Relaxed structures: Pnma Co2Si(100) on P21/m HfSe3(10-1)

3 cells of Co2Si(100) on 2 of HfSe3(10-1), with [010] along [010]; the film is strained by +1.7% and −1.8% in the plane and +0.2% along its normal. The learned potential PET-MAD placed the film on the substrate, for up to three pairs of terminations. DFT then relaxed up to 6 Å on each side of the interface, with the rest of the substrate held and the rest of the film rigid, and the same atoms of each slab alone.

The interface (60 Co, 20 Hf, 60 Se and 30 Si atoms), relaxed in r2SCAN+rVV10:
170
Lattice="3.723 0 0 0 20.5751 0 0 0 50.4" pbc="T T F"
Se 0.931 6.624 7.57
Se 0.931 16.911 7.57
Se 0.925 3.109 7.776
Se 0.925 13.397 7.776
Se 2.794 9.56 7.891
Se 2.794 19.847 7.891
Hf 2.789 5.003 8.543
Hf 2.789 15.291 8.543
Hf 0.928 8.6 9.63
Hf 0.928 18.887 9.63
Se 2.791 0.262 10.027
Se 2.791 10.549 10.027
Se 0.931 3.699 10.068
Se 0.931 13.986 10.068
Se 2.793 6.836 10.534
Se 2.793 17.124 10.534
Se 0.931 8.842 12.547
Se 0.931 19.13 12.547
Se 2.792 1.552 12.882
Se 0.931 5.1 12.891
Se 2.792 11.84 12.882
Se 0.931 15.387 12.891
Hf 2.792 7.043 13.34
Hf 2.792 17.33 13.34
Hf 0.931 0.533 14.61
Hf 0.931 10.82 14.61
Se 2.792 2.476 15.058
Se 0.931 6.023 15.068
Se 2.792 12.763 15.058
Se 0.931 16.311 15.068
Se 2.792 9.021 15.403
Se 2.792 19.308 15.403
Se 0.931 0.721 17.467
Se 0.931 11.009 17.467
Se 2.792 3.719 17.802
Se 0.931 7.266 17.812
Se 2.792 14.006 17.802
Se 0.931 17.554 17.812
Hf 2.792 9.209 18.26
Hf 2.792 19.497 18.26
Hf 0.931 2.699 19.53
Hf 0.931 12.987 19.53
Se 2.792 4.642 19.979
Se 0.931 8.19 19.989
Se 2.792 14.93 19.979
Se 0.931 18.477 19.989
Se 2.792 0.9 20.323
Se 2.792 11.187 20.323
Se 0.931 2.888 22.388
Se 0.931 13.175 22.388
Se 2.792 5.886 22.723
Se 0.931 9.433 22.732
Se 2.792 16.173 22.723
Se 0.931 19.72 22.732
Hf 2.792 1.089 23.181
Hf 2.792 11.376 23.181
Hf 0.931 4.866 24.451
Hf 0.931 15.153 24.451
Se 0.931 0.069 24.909
Se 2.792 6.809 24.9
Se 0.931 10.356 24.909
Se 2.792 17.096 24.9
Se 2.792 3.066 25.244
Se 2.792 13.354 25.244
Se 0.887 15.248 27.445
Se 3.018 8.202 27.467
Se 0.97 5.087 27.632
Se 2.288 18.648 27.584
Se 0.843 1.326 27.845
Se 0.994 11.521 27.829
Hf 2.727 3.101 27.869
Hf 2.844 13.274 27.885
Hf 0.428 17.518 28.888
Hf 1.133 7.556 29.142
Se 2.859 9.196 30.426
Se 2.288 16.22 30.414
Se 1.951 2.837 30.54
Se 3.336 5.945 30.641
Se 3.424 13.003 30.572
Se 0.113 19.703 30.578
Co 0.073 3.934 31.563
Co 3.469 10.989 31.696
Co 3.545 17.708 31.718
Co 1.49 6.383 31.972
Co 1.586 13.223 32
Co 1.929 20.053 31.998
Co 1.845 8.933 32.521
Co 1.804 2.025 32.63
Co 1.772 15.79 32.619
Si 1.777 4.29 33.026
Si 1.659 11.174 32.995
Si 1.762 18.024 33.028
Si 3.673 0.925 33.146
Si 3.615 14.666 33.143
Si 3.647 7.828 33.209
Co 3.546 5.577 33.536
Co 3.527 12.475 33.611
Co 3.686 19.307 33.589
Co 3.641 3.156 34.064
Co 3.627 10.011 34.062
Co 3.628 16.868 34.093
Co 1.806 0.188 34.412
Co 1.752 7.06 34.406
Co 1.731 13.92 34.41
Si 1.776 2.374 35.196
Co 1.746 4.663 35.199
Si 1.749 9.244 35.197
Co 1.728 11.528 35.193
Si 1.754 16.09 35.201
Co 1.778 18.379 35.214
Co 3.642 1.235 35.817
Si 3.611 5.83 35.754
Co 3.607 8.1 35.816
Si 3.597 12.666 35.817
Co 3.604 14.944 35.82
Si 3.636 19.534 35.797
Co 3.613 3.595 36.494
Co 3.606 10.448 36.501
Co 3.623 17.302 36.506
Co 1.751 6.629 36.84
Co 1.744 13.491 36.844
Co 1.767 20.35 36.845
Co 1.752 2.139 37.505
Co 1.752 8.997 37.505
Co 1.752 15.856 37.505
Si 1.753 4.417 37.637
Si 1.753 11.275 37.637
Si 1.753 18.134 37.637
Si 3.615 0.986 38.1
Si 3.615 7.844 38.1
Si 3.615 14.702 38.1
Co 3.614 5.569 38.265
Co 3.614 12.427 38.265
Co 3.614 19.286 38.265
Co 3.614 3.206 38.893
Co 3.614 10.064 38.893
Co 3.614 16.923 38.893
Co 1.753 0.169 39.222
Co 1.753 7.027 39.222
Co 1.753 13.885 39.222
Si 1.752 2.393 39.928
Co 1.752 4.676 39.925
Si 1.752 9.251 39.928
Co 1.752 11.534 39.925
Si 1.752 16.109 39.928
Co 1.752 18.392 39.925
Co 3.613 1.232 40.523
Co 3.613 8.09 40.523
Co 3.613 14.949 40.523
Si 3.615 5.782 40.568
Si 3.615 12.641 40.568
Si 3.615 19.499 40.568
Co 3.614 3.557 41.346
Co 3.614 10.415 41.346
Co 3.614 17.274 41.346
Co 1.752 6.699 41.649
Co 1.752 13.557 41.649
Co 1.752 20.415 41.649
Co 1.754 2.142 42.133
Co 1.754 9 42.133
Co 1.754 15.859 42.133
Si 1.754 4.453 42.33
Si 1.754 11.311 42.33
Si 1.754 18.17 42.33
Si 3.616 0.975 42.748
Si 3.616 7.833 42.748
Si 3.616 14.691 42.748
Co 3.615 5.604 42.902
Co 3.615 12.462 42.902
Co 3.615 19.321 42.902

The strained slab of Pnma Co2Si(100) alone (60 Co and 30 Si atoms), relaxed in r2SCAN+rVV10:
90
Lattice="3.723 0 0 0 20.5751 0 0 0 24" pbc="T T F"
Co 3.607 3.384 6.491
Co 3.607 10.242 6.491
Co 3.607 17.101 6.491
Co 1.745 6.714 6.688
Co 1.745 13.573 6.688
Co 1.745 20.431 6.688
Si 1.745 4.499 7.223
Si 1.745 11.358 7.223
Si 1.745 18.216 7.222
Si 3.607 0.988 7.39
Si 3.607 7.847 7.389
Si 3.607 14.705 7.39
Co 1.745 2.222 7.564
Co 1.745 9.081 7.564
Co 1.745 15.939 7.564
Co 3.607 5.58 7.978
Co 3.607 12.438 7.979
Co 3.607 19.297 7.978
Co 3.607 3.192 8.738
Co 3.607 10.051 8.738
Co 3.607 16.909 8.738
Co 1.745 0.194 8.983
Co 1.745 7.053 8.983
Co 1.745 13.911 8.983
Co 1.745 4.659 9.615
Co 1.745 11.517 9.615
Co 1.745 18.376 9.615
Si 1.745 2.383 9.853
Si 1.745 9.241 9.852
Si 1.745 16.1 9.853
Si 3.607 5.824 10.224
Si 3.607 12.683 10.224
Si 3.607 19.541 10.224
Co 3.607 1.218 10.422
Co 3.607 8.076 10.422
Co 3.607 14.935 10.422
Co 3.607 3.633 11.068
Co 3.607 10.492 11.068
Co 3.607 17.35 11.068
Co 1.745 6.572 11.393
Co 1.745 13.431 11.393
Co 1.745 20.289 11.393
Co 1.744 2.119 12.079
Co 1.744 8.977 12.079
Co 1.744 15.836 12.079
Si 1.746 4.397 12.211
Si 1.746 11.255 12.211
Si 1.746 18.113 12.211
Si 3.607 0.966 12.674
Si 3.607 7.824 12.674
Si 3.607 14.682 12.674
Co 3.606 5.549 12.839
Co 3.606 12.407 12.839
Co 3.606 19.265 12.839
Co 3.606 3.186 13.467
Co 3.606 10.044 13.467
Co 3.606 16.902 13.467
Co 1.746 0.149 13.796
Co 1.746 7.007 13.796
Co 1.746 13.865 13.796
Si 1.744 2.373 14.502
Co 1.745 4.655 14.499
Si 1.744 9.231 14.502
Co 1.745 11.514 14.499
Si 1.744 16.089 14.502
Co 1.745 18.372 14.499
Co 3.605 1.212 15.097
Si 3.607 5.762 15.142
Co 3.605 8.07 15.097
Si 3.607 12.62 15.142
Co 3.605 14.929 15.097
Si 3.607 19.479 15.142
Co 3.607 3.537 15.92
Co 3.607 10.395 15.92
Co 3.607 17.253 15.92
Co 1.744 6.678 16.223
Co 1.744 13.537 16.223
Co 1.744 20.395 16.223
Co 1.746 2.122 16.707
Co 1.746 8.98 16.707
Co 1.746 15.838 16.707
Si 1.746 4.433 16.904
Si 1.746 11.291 16.904
Si 1.746 18.149 16.904
Si 3.608 0.954 17.322
Si 3.608 7.813 17.322
Si 3.608 14.671 17.322
Co 3.607 5.584 17.476
Co 3.607 12.442 17.476
Co 3.607 19.301 17.476

The interface (60 Co, 20 Hf, 60 Se and 30 Si atoms), relaxed in r2SCAN+rVV10:
170
Lattice="3.723 0 0 0 20.5751 0 0 0 50.4" pbc="T T F"
Se 0.931 6.624 7.56
Se 0.931 16.911 7.56
Se 0.925 3.109 7.765
Se 0.925 13.397 7.765
Se 2.794 9.56 7.881
Se 2.794 19.847 7.881
Hf 2.789 5.003 8.533
Hf 2.789 15.291 8.533
Hf 0.928 8.6 9.62
Hf 0.928 18.887 9.62
Se 2.791 0.262 10.017
Se 2.791 10.549 10.017
Se 0.931 3.699 10.057
Se 0.931 13.986 10.057
Se 2.793 6.836 10.523
Se 2.793 17.124 10.523
Se 0.931 8.842 12.536
Se 0.931 19.13 12.536
Se 2.792 1.552 12.871
Se 0.931 5.1 12.881
Se 2.792 11.84 12.871
Se 0.931 15.387 12.881
Hf 2.792 7.043 13.329
Hf 2.792 17.33 13.329
Hf 0.931 0.533 14.599
Hf 0.931 10.82 14.599
Se 2.792 2.476 15.048
Se 2.792 12.763 15.048
Se 0.931 6.023 15.058
Se 0.931 16.311 15.058
Se 2.792 9.021 15.392
Se 2.792 19.308 15.392
Se 0.931 0.721 17.457
Se 0.931 11.009 17.457
Se 2.792 3.719 17.792
Se 0.931 7.266 17.802
Se 2.792 14.006 17.792
Se 0.931 17.554 17.802
Hf 2.792 9.209 18.25
Hf 2.792 19.497 18.25
Hf 0.931 2.699 19.52
Hf 0.931 12.987 19.52
Se 2.792 4.642 19.969
Se 0.931 8.19 19.978
Se 2.792 14.93 19.969
Se 0.931 18.477 19.978
Se 2.792 0.9 20.313
Se 2.792 11.187 20.313
Se 0.931 2.888 22.378
Se 0.931 13.175 22.378
Se 2.792 5.886 22.713
Se 0.931 9.433 22.722
Se 2.792 16.173 22.713
Se 0.931 19.72 22.722
Hf 2.792 1.089 23.171
Hf 2.792 11.376 23.171
Hf 0.931 4.866 24.441
Hf 0.931 15.153 24.441
Se 0.931 0.069 24.899
Se 2.792 6.809 24.889
Se 0.931 10.356 24.899
Se 2.792 17.096 24.889
Se 2.792 3.066 25.234
Se 2.792 13.354 25.234
Se 0.929 5.051 27.348
Se 0.929 15.284 27.326
Se 0.929 11.48 27.548
Se 0.929 1.217 27.695
Se 2.789 8.02 27.651
Se 2.789 18.467 27.727
Hf 2.79 3.17 28.009
Hf 2.791 13.431 27.96
Hf 0.927 17.33 29.177
Hf 0.927 7.188 29.324
Se 0.929 12.611 29.73
Se 0.928 2.585 29.915
Se 2.789 5.215 30.034
Se 2.789 15.537 30.19
Se 2.789 9.3 30.338
Se 2.788 19.432 30.383
Co 0.927 4.91 31.426
Co 0.927 18.593 31.43
Co 0.927 11.584 31.656
Co 0.927 15.919 31.791
Co 0.927 9.066 31.956
Co 0.927 2.33 32.132
Si 0.927 0.128 32.422
Si 0.927 6.895 32.378
Si 0.926 13.741 32.388
Si 2.788 3.401 32.681
Si 2.788 17.098 32.656
Si 2.788 10.232 32.772
Co 2.788 19.401 32.912
Co 2.788 5.651 33.019
Co 2.788 12.486 33.013
Co 2.788 14.9 33.432
Co 2.788 1.156 33.507
Co 2.788 8.022 33.485
Co 0.927 4.177 33.848
Co 0.927 17.842 33.796
Co 0.927 10.991 33.913
Si 0.927 1.966 34.625
Co 0.927 6.537 34.589
Si 0.927 8.803 34.638
Co 0.926 13.404 34.598
Si 0.926 15.672 34.628
Co 0.927 20.235 34.599
Si 2.788 5.379 35.209
Si 2.788 12.239 35.217
Co 2.788 16.822 35.232
Si 2.788 19.084 35.171
Co 2.788 3.112 35.252
Co 2.788 9.96 35.268
Co 2.788 0.738 35.914
Co 2.788 7.597 35.925
Co 2.788 14.465 35.907
Co 0.927 4.585 36.287
Co 0.926 11.446 36.299
Co 0.926 18.296 36.267
Co 0.926 2.212 36.912
Co 0.926 9.069 36.92
Co 0.926 15.931 36.91
Si 0.927 6.798 37.064
Si 0.927 13.656 37.064
Si 0.927 20.515 37.064
Si 2.788 3.367 37.544
Si 2.788 10.226 37.544
Si 2.788 17.084 37.544
Co 2.788 5.646 37.676
Co 2.788 12.504 37.676
Co 2.788 19.362 37.676
Co 2.788 1.154 38.303
Co 2.788 8.012 38.303
Co 2.788 14.871 38.303
Co 0.926 4.182 38.67
Co 0.926 11.041 38.67
Co 0.926 17.899 38.67
Si 0.926 1.959 39.37
Co 0.928 6.542 39.35
Si 0.926 8.817 39.37
Co 0.928 13.401 39.35
Si 0.926 15.676 39.37
Co 0.928 20.259 39.35
Si 2.79 5.371 39.946
Si 2.79 12.229 39.946
Si 2.79 19.088 39.946
Co 2.787 3.095 40.001
Co 2.787 9.954 40.001
Co 2.787 16.812 40.001
Co 2.789 0.732 40.676
Co 2.789 7.591 40.676
Co 2.789 14.449 40.676
Co 0.928 4.537 41.118
Co 0.928 11.395 41.118
Co 0.928 18.254 41.118
Co 0.926 2.211 41.603
Co 0.926 9.07 41.603
Co 0.926 15.928 41.603
Si 0.929 6.832 41.992
Si 0.929 13.691 41.992
Si 0.929 20.549 41.992
Si 2.788 3.396 42.279
Co 2.79 5.646 42.296
Si 2.788 10.254 42.279
Co 2.79 12.504 42.296
Si 2.788 17.112 42.279
Co 2.79 19.362 42.296
Co 2.789 1.173 42.88
Co 2.789 8.031 42.88
Co 2.789 14.889 42.88

The strained slab of Pnma Co2Si(100) alone (60 Co and 30 Si atoms), relaxed in r2SCAN+rVV10:
90
Lattice="3.723 0 0 0 20.5751 0 0 0 25.6" pbc="T T F"
Co 0.925 4.607 7.214
Co 0.925 11.465 7.214
Co 0.925 18.324 7.214
Co 0.925 2.239 7.783
Si 0.925 6.832 7.777
Co 0.925 9.098 7.783
Si 0.925 13.69 7.777
Co 0.925 15.956 7.783
Si 0.925 20.548 7.777
Si 2.787 3.366 8.164
Si 2.787 10.225 8.164
Si 2.787 17.083 8.164
Co 2.787 5.612 8.473
Co 2.787 12.471 8.474
Co 2.787 19.329 8.474
Co 2.787 1.074 8.961
Co 2.787 7.932 8.961
Co 2.787 14.791 8.961
Co 0.925 4.164 9.426
Co 0.925 11.022 9.426
Co 0.925 17.881 9.426
Si 0.925 1.927 10.13
Co 0.925 6.515 10.071
Si 0.925 8.785 10.13
Co 0.925 13.373 10.071
Si 0.925 15.643 10.13
Co 0.925 20.232 10.071
Co 2.787 3.099 10.745
Si 2.787 5.374 10.705
Co 2.787 9.957 10.745
Si 2.787 12.232 10.705
Co 2.787 16.816 10.745
Si 2.787 19.091 10.705
Co 2.787 0.735 11.399
Co 2.787 7.593 11.399
Co 2.787 14.452 11.399
Co 0.925 4.592 11.803
Co 0.925 11.45 11.803
Co 0.925 18.309 11.803
Co 0.925 2.212 12.408
Co 0.925 9.071 12.408
Co 0.925 15.929 12.408
Si 0.926 6.8 12.566
Si 0.926 13.658 12.566
Si 0.926 20.517 12.566
Si 2.786 3.369 13.046
Si 2.786 10.228 13.046
Si 2.786 17.086 13.046
Co 2.787 5.648 13.178
Co 2.787 12.506 13.178
Co 2.787 19.364 13.178
Co 2.787 1.156 13.804
Co 2.787 8.014 13.804
Co 2.787 14.873 13.804
Co 0.925 4.185 14.172
Co 0.925 11.043 14.172
Co 0.925 17.901 14.172
Si 0.925 1.961 14.872
Co 0.927 6.544 14.852
Si 0.925 8.82 14.872
Co 0.927 13.403 14.852
Si 0.925 15.678 14.872
Co 0.927 20.261 14.852
Si 2.789 5.373 15.448
Si 2.789 12.232 15.448
Si 2.789 19.09 15.448
Co 2.786 3.098 15.503
Co 2.786 9.956 15.503
Co 2.786 16.814 15.503
Co 2.788 0.735 16.178
Co 2.788 7.593 16.178
Co 2.788 14.451 16.178
Co 0.926 4.539 16.619
Co 0.926 11.398 16.619
Co 0.926 18.256 16.619
Co 0.925 2.213 17.105
Co 0.925 9.072 17.105
Co 0.925 15.93 17.105
Si 0.928 6.835 17.494
Si 0.928 13.693 17.494
Si 0.928 20.551 17.494
Si 2.787 3.398 17.781
Co 2.789 5.648 17.798
Si 2.787 10.256 17.781
Co 2.789 12.506 17.798
Si 2.787 17.114 17.781
Co 2.789 19.364 17.798
Co 2.788 1.175 18.382
Co 2.788 8.033 18.382
Co 2.788 14.891 18.382

The interface (60 Co, 20 Hf, 60 Se and 30 Si atoms), relaxed in r2SCAN+rVV10:
170
Lattice="3.723 0 0 0 20.5751 0 0 0 50.4" pbc="T T F"
Se 0.931 6.624 7.539
Se 0.931 16.911 7.539
Se 0.925 3.109 7.744
Se 0.925 13.397 7.744
Se 2.794 9.56 7.86
Se 2.794 19.847 7.86
Hf 2.789 5.003 8.512
Hf 2.789 15.291 8.512
Hf 0.928 8.6 9.599
Hf 0.928 18.887 9.599
Se 2.791 0.262 9.995
Se 0.931 3.699 10.036
Se 2.791 10.549 9.995
Se 0.931 13.986 10.036
Se 2.793 6.836 10.502
Se 2.793 17.124 10.502
Se 0.931 8.842 12.515
Se 0.931 19.13 12.515
Se 2.792 1.552 12.85
Se 0.931 5.1 12.86
Se 2.792 11.84 12.85
Se 0.931 15.387 12.86
Hf 2.792 7.043 13.308
Hf 2.792 17.33 13.308
Hf 0.931 0.533 14.578
Hf 0.931 10.82 14.578
Se 2.792 2.476 15.027
Se 0.931 6.023 15.036
Se 2.792 12.763 15.027
Se 0.931 16.311 15.036
Se 2.792 9.021 15.371
Se 2.792 19.308 15.371
Se 0.931 0.721 17.436
Se 0.931 11.009 17.436
Se 2.792 3.719 17.771
Se 0.931 7.266 17.78
Se 2.792 14.006 17.771
Se 0.931 17.554 17.78
Hf 2.792 9.209 18.229
Hf 2.792 19.497 18.229
Hf 0.931 2.699 19.499
Hf 0.931 12.987 19.499
Se 2.792 4.642 19.948
Se 2.792 14.93 19.948
Se 0.931 8.19 19.957
Se 0.931 18.477 19.957
Se 2.792 0.9 20.292
Se 2.792 11.187 20.292
Se 0.931 2.888 22.356
Se 0.931 13.175 22.356
Se 2.792 5.886 22.691
Se 0.931 9.433 22.701
Se 2.792 16.173 22.691
Se 0.931 19.72 22.701
Hf 2.792 1.089 23.149
Hf 2.792 11.376 23.149
Hf 0.931 4.866 24.42
Hf 0.931 15.153 24.42
Se 0.931 0.069 24.878
Se 2.792 6.809 24.868
Se 0.931 10.356 24.878
Se 2.792 17.096 24.868
Se 2.792 3.066 25.213
Se 2.792 13.354 25.213
Se 0.933 5.09 27.322
Se 0.935 15.254 27.346
Se 2.792 8.054 27.441
Se 2.797 18.315 27.445
Se 0.937 11.484 27.536
Se 0.934 1.27 27.713
Hf 2.796 3.259 27.992
Hf 2.795 13.396 28.012
Hf 0.936 17.443 29.096
Hf 0.934 7.285 29.154
Se 0.937 2.513 29.835
Se 0.929 12.421 29.807
Se 2.804 15.54 30.113
Se 2.794 5.44 30.157
Se 2.811 9.184 30.211
Se 2.796 19.095 30.248
Co 0.948 15.659 31.711
Co 0.951 8.732 31.766
Co 0.952 1.973 31.978
Si 0.955 6.558 32.081
Si 0.953 13.456 32.184
Si 0.954 20.349 32.185
Si 2.813 3.052 32.573
Co 2.817 5.407 32.596
Si 2.814 9.923 32.601
Si 2.812 16.811 32.567
Co 2.816 19.155 32.647
Co 2.814 12.23 32.807
Co 2.812 14.585 33.24
Co 2.813 0.822 33.332
Co 2.814 7.711 33.261
Co 0.952 3.905 33.613
Co 0.953 10.743 33.58
Co 0.951 17.613 33.569
Co 0.952 6.247 34.313
Si 0.952 1.688 34.403
Si 0.953 8.548 34.354
Co 0.952 13.129 34.377
Si 0.952 15.418 34.354
Co 0.951 19.955 34.396
Si 2.813 5.077 34.883
Si 2.813 18.789 34.92
Co 2.814 2.816 35.03
Co 2.814 9.669 35.017
Si 2.814 11.951 34.978
Co 2.813 16.525 35.004
Co 2.813 0.448 35.71
Co 2.814 7.292 35.677
Co 2.814 14.168 35.694
Co 0.952 4.3 36.031
Co 0.952 11.143 36.032
Co 0.952 17.996 36.029
Co 0.953 1.91 36.683
Co 0.953 8.766 36.658
Co 0.952 15.627 36.661
Si 0.953 6.502 36.817
Si 0.953 13.364 36.831
Si 0.953 20.215 36.832
Si 2.814 3.068 37.292
Si 2.814 9.926 37.292
Si 2.814 16.784 37.292
Co 2.814 5.346 37.424
Co 2.814 12.204 37.424
Co 2.814 19.063 37.424
Co 2.814 0.876 38.094
Co 2.814 7.735 38.094
Co 2.814 14.593 38.094
Co 0.952 3.839 38.412
Co 0.952 10.698 38.412
Co 0.952 17.556 38.412
Co 0.954 6.252 39.07
Co 0.954 13.11 39.07
Co 0.954 19.968 39.07
Si 0.953 1.656 39.236
Si 0.953 8.514 39.236
Si 0.953 15.372 39.236
Si 2.816 5.076 39.635
Si 2.816 11.934 39.635
Si 2.816 18.793 39.635
Co 2.813 2.801 39.883
Co 2.813 9.66 39.883
Co 2.813 16.518 39.883
Co 2.816 0.395 40.497
Co 2.816 7.254 40.497
Co 2.816 14.112 40.497
Co 0.954 4.296 40.744
Co 0.954 11.154 40.744
Co 0.954 18.013 40.744
Co 0.951 1.903 41.499
Co 0.951 8.761 41.499
Co 0.951 15.619 41.499
Co 2.813 5.243 41.96
Si 0.953 6.505 42.007
Co 2.813 12.101 41.96
Si 0.953 13.363 42.007
Co 2.813 18.959 41.96
Si 0.953 20.222 42.007
Si 2.813 2.962 42.242
Si 2.813 9.82 42.242
Si 2.813 16.679 42.242
Co 2.813 0.746 42.772
Co 2.813 7.604 42.772
Co 2.813 14.463 42.772
Co 0.951 4.124 42.969
Co 0.951 10.983 42.969
Co 0.951 17.841 42.969

The strained slab of Pnma Co2Si(100) alone (60 Co and 30 Si atoms), relaxed in r2SCAN+rVV10:
90
Lattice="3.723 0 0 0 20.5751 0 0 0 24" pbc="T T F"
Co 0.967 1.875 6.535
Co 0.967 8.734 6.534
Co 0.967 15.592 6.534
Si 0.967 6.519 6.666
Si 0.967 13.377 6.667
Si 0.967 20.235 6.666
Si 2.828 3.033 7.047
Si 2.828 9.892 7.047
Si 2.828 16.75 7.047
Co 2.828 5.338 7.291
Co 2.828 12.196 7.29
Co 2.828 19.054 7.29
Co 2.828 0.78 7.78
Co 2.828 7.638 7.78
Co 2.828 14.497 7.78
Co 0.967 3.918 8.079
Co 0.967 10.776 8.079
Co 0.967 17.634 8.079
Si 0.967 1.688 8.851
Co 0.967 6.244 8.899
Si 0.967 8.547 8.851
Co 0.967 13.103 8.899
Si 0.967 15.405 8.851
Co 0.967 19.961 8.899
Co 2.828 2.801 9.501
Si 2.828 5.076 9.479
Co 2.828 9.659 9.501
Si 2.828 11.934 9.479
Co 2.828 16.518 9.501
Si 2.828 18.793 9.479
Co 2.828 0.442 10.194
Co 2.828 7.3 10.194
Co 2.828 14.159 10.194
Co 0.967 4.268 10.535
Co 0.967 11.126 10.535
Co 0.967 17.985 10.535
Co 0.967 1.901 11.158
Co 0.967 8.759 11.158
Co 0.967 15.617 11.158
Si 0.967 6.496 11.338
Si 0.967 13.355 11.338
Si 0.967 20.213 11.338
Si 2.828 3.055 11.794
Si 2.828 9.913 11.794
Si 2.828 16.771 11.794
Co 2.828 5.333 11.926
Co 2.828 12.191 11.926
Co 2.828 19.05 11.926
Co 2.829 0.864 12.596
Co 2.829 7.722 12.596
Co 2.829 14.58 12.596
Co 0.966 3.826 12.913
Co 0.966 10.685 12.913
Co 0.966 17.543 12.913
Co 0.968 6.239 13.572
Co 0.968 13.097 13.572
Co 0.968 19.955 13.572
Si 0.967 1.643 13.737
Si 0.967 8.501 13.737
Si 0.967 15.359 13.737
Si 2.83 5.063 14.136
Si 2.83 11.921 14.136
Si 2.83 18.78 14.136
Co 2.827 2.788 14.385
Co 2.827 9.647 14.385
Co 2.827 16.505 14.385
Co 2.83 0.383 14.999
Co 2.83 7.241 14.999
Co 2.83 14.099 14.999
Co 0.968 4.283 15.246
Co 0.968 11.141 15.246
Co 0.968 18 15.246
Co 0.965 1.89 16
Co 0.965 8.748 16
Co 0.965 15.606 16
Co 2.828 5.23 16.462
Si 0.967 6.492 16.508
Co 2.828 12.088 16.462
Si 0.967 13.35 16.508
Co 2.828 18.947 16.462
Si 0.967 20.209 16.508
Si 2.827 2.949 16.744
Si 2.827 9.807 16.744
Si 2.827 16.666 16.744
Co 2.827 0.733 17.274
Co 2.827 7.592 17.274
Co 2.827 14.45 17.274
Co 0.965 4.112 17.47
Co 0.965 10.97 17.47
Co 0.965 17.828 17.47
